Computed properties of Co3AuSn6 (R-3m)

This crystal was derived from Pd3AuSn6 (R-3m; itself a constructed crystal) by replacing Pd by Co.

Method
The geometry is from r2SCAN (our DFT code, 500 eV cutoff) under symmetry constraints. Values from the hybrid HSE06 (our DFT code), PBEsol (our DFT code) and the machine-learned potential PET-OMat-S follow a separate relaxation.

Computing times, on virtual CPUs of a shared AMD EPYC server
Method | k-points | One run
r2SCAN (our DFT code) | 8×8×8 | 89 s on 1 CPU
r2SCAN (VASP) | 8×8×8 | not given
PBEsol (our DFT code) | 8×8×8 | 1.7 min on 1 CPU
r2SCAN+rVV10 (our DFT code) | 8×8×8 | 92 s on 1 CPU
HSEsol (our DFT code) | 8×8×8 | 55 s on 16 CPUs
HSE06 (our DFT code) | 8×8×8 | 1.9 min on 16 CPUs
PET-OMat-S | n/a | under 1 s on 1 CPU
One run is the wall time to compute the 10-atom cell from scratch, at fixed geometry with those k-points, plus any analysis of its bands, orbitals and charges, which differs between methods.

The properties listed below are for a state with no moment on Co. HSE06 tends to make a metal's bands too wide and its moments too large, so a GGA is often nearer to measurement. The density of states is a broadened average over interpolated bands, and can be 20% or more from the value at the Fermi level itself.

Properties
Property | r2SCAN | HSE06 | PBEsol | PET-OMat-S
Formation energy (eV/atom) | 0.022 | 0.092 | −0.142 | −0.090
Volume per atom (Å³) | 19.34 | 19.10 | 19.05 | 19.91
Bulk modulus (GPa) | n/a | n/a | 111 | 93
Density of states at E_F (states/eV per atom) | 0.51 | 0.35 | 0.55 | n/a
Shear modulus (GPa) | n/a | n/a | 47 | 35
Debye temperature from elasticity (K) | n/a | n/a | 279 | 243
Highest phonon at Γ (cm⁻¹) | n/a | n/a | 213 | 198

It has no band gap in r2SCAN. It has none in HSEsol or HSE06 either.

Stability
At 0 K, PBEsol finds no imaginary vibration at the zone centre. In r2SCAN it is unstable against its elements.

Structure
The crystal is trigonal, R-3m (No. 166, hexagonal axes), with a = 4.182 Å, c = 38.307 Å. Its sites are Co 3a (0, 0, 0), 6c (0, 0, 0.4304); Sn 6c (0, 0, 0.0718), 6c (0, 0, 0.2073), 6c (0, 0, 0.3595); Au 3b (0, 0, 1/2).